Relaxed crystal structures

H2SeO3 (P212121), relaxed in r2SCAN+D4:
{"group": "P2_12_12_1", "cell": {"a": 5.067, "b": 5.829, "c": 9.034}, "sites": [["H", "4a", 0.0605, 0.055, 0.3683], ["H", "4a", 0.095, 0.8186, 0.7018], ["Se", "4a", 0.138, 0.5059, 0.541], ["O", "4a", 0.1087, 0.7968, 0.5908], ["O", "4a", 0.1102, 0.8789, 0.8721], ["O", "4a", 0.1214, 0.5768, 0.1698]]}

SeOCl2 (P-1), relaxed in r2SCAN+D4:
{"group": "P-1", "cell": {"a": 6.331, "b": 4.444, "c": 8.086, "alpha": 87.86, "beta": 72.35, "gamma": 111.15}, "sites": [["Se", "2i", 0.1402, 0.8897, 0.132], ["O", "2i", 0.1419, 0.2489, 0.0898], ["Cl", "2i", 0.4379, 0.9893, 0.2426], ["Cl", "2i", 0.8385, 0.6675, 0.3823]]}

(SeCl3)(SO3Cl) (P-3), relaxed in r2SCAN+D4:
{"group": "P-3", "cell": {"a": 5.999, "c": 12.865}, "sites": [["Se", "2d", "1/3", "2/3", 0.2903], ["S", "2d", "2/3", "1/3", 0.1652], ["Cl", "2d", "2/3", "1/3", 0.0073], ["O", "6g", 0.6414, 0.5548, 0.1937], ["Cl", "6g", 0.0592, 0.7242, 0.3781]]}

(SeCl3)(SO3Cl) (P-3), relaxed in r2SCAN:
{"group": "P-3", "cell": {"a": 6.132, "c": 13.16}, "sites": [["Se", "2d", "1/3", "2/3", 0.2886], ["S", "2d", "2/3", "1/3", 0.1699], ["Cl", "2d", "2/3", "1/3", 0.0151], ["O", "6g", 0.6367, 0.547, 0.1977], ["Cl", "6g", 0.0751, 0.7391, 0.3735]]}

Se2O4 (P-1), relaxed in r2SCAN+D4:
{"group": "P-1", "cell": {"a": 5.359, "b": 4.47, "c": 4.269, "alpha": 90.05, "beta": 92.98, "gamma": 62.79}, "sites": [["Se", "2i", 0.2531, 0.0716, 0.3121], ["O", "2i", 0.216, 0.7339, 0.2941], ["O", "2i", 0.3716, 0.0766, 0.7314]]}

(SeCl3)(ClO4) (P-3), relaxed in r2SCAN+D4:
{"group": "P-3", "cell": {"a": 6.121, "c": 11.371}, "sites": [["Se", "2d", "1/3", "2/3", 0.2643], ["Cl", "2d", "2/3", "1/3", 0.1231], ["O", "2d", "2/3", "1/3", -0.0021], ["O", "6g", 0.6631, 0.5551, 0.1675], ["Cl", "6g", 0.0742, 0.7381, 0.3621]]}

(SeCl3)(SO3Cl) (P3), relaxed in r2SCAN+D4:
{"group": "P3", "cell": {"a": 6.068, "c": 7.384}, "sites": [["Se", "1b", "1/3", "2/3", 0.505], ["S", "1c", "2/3", "1/3", 0.2841], ["Cl", "1c", "2/3", "1/3", 0.0023], ["O", "3d", 0.6416, 0.5525, 0.3297], ["Cl", "3d", 0.068, 0.7328, 0.6536]]}

(SeCl3)(SeO3Cl) (P3), relaxed in r2SCAN+D4:
{"group": "P3", "cell": {"a": 5.917, "c": 7.891}, "sites": [["Se", "1b", "1/3", "2/3", 0.52], ["Se", "1c", "2/3", "1/3", 0.2948], ["Cl", "1c", "2/3", "1/3", 0.0171], ["O", "3d", 0.6406, 0.5865, 0.3436], ["Cl", "3d", 0.0446, 0.7085, 0.664]]}

(SeCl3)(SO3Cl) (R-3), relaxed in r2SCAN+D4:
{"group": "R-3", "cell": {"a": 6.041, "c": 37.271}, "sites": [["Se", "6c", 0, 0, 0.0944], ["S", "6c", 0, 0, 0.7186], ["Cl", "6c", 0, 0, 0.6642], ["O", "18f", 0.6931, 0.1143, 0.0619], ["Cl", "18f", 0.2685, 0.937, 0.1246]]}

(SeCl3)(SO3Cl) (P-1), relaxed in r2SCAN+D4:
{"group": "P-1", "cell": {"a": 5.771, "b": 7.838, "c": 8.727, "alpha": 87.6, "beta": 79.64, "gamma": 85.01}, "sites": [["Se", "2i", 0.9086, 0.7964, 0.7929], ["S", "2i", 0.341, 0.1135, 0.8051], ["Cl", "2i", 0.1597, 0.6735, 0.9222], ["Cl", "2i", 0.7231, 0.5759, 0.7606], ["Cl", "2i", 0.123, 0.7929, 0.5638], ["Cl", "2i", 0.3428, 0.325, 0.6511], ["O", "2i", 0.1003, 0.0643, 0.8202], ["O", "2i", 0.5235, -0.0058, 0.7262], ["O", "2i", 0.3901, 0.1844, 0.9461]]}

(SeCl3)(SO3Cl) (P21), relaxed in r2SCAN+D4:
{"group": "P2_1", "cell": {"a": 5.705, "b": 10.52, "c": 6.661, "beta": 88.53}, "sites": [["Se", "2a", 0.8428, 0.05, 0.7538], ["S", "2a", 0.3238, 0.8546, -0.0461], ["Cl", "2a", 0.1447, 0.169, 0.7762], ["Cl", "2a", 0.6594, 0.1646, 0.5397], ["Cl", "2a", 0.9634, 0.9156, 0.5323], ["Cl", "2a", 0.4976, -0.0592, 0.1883], ["O", "2a", 0.0854, 0.9028, 0.9762], ["O", "2a", 0.4534, 0.8977, 0.7766], ["O", "2a", 0.3454, 0.7195, -0.0073]]}
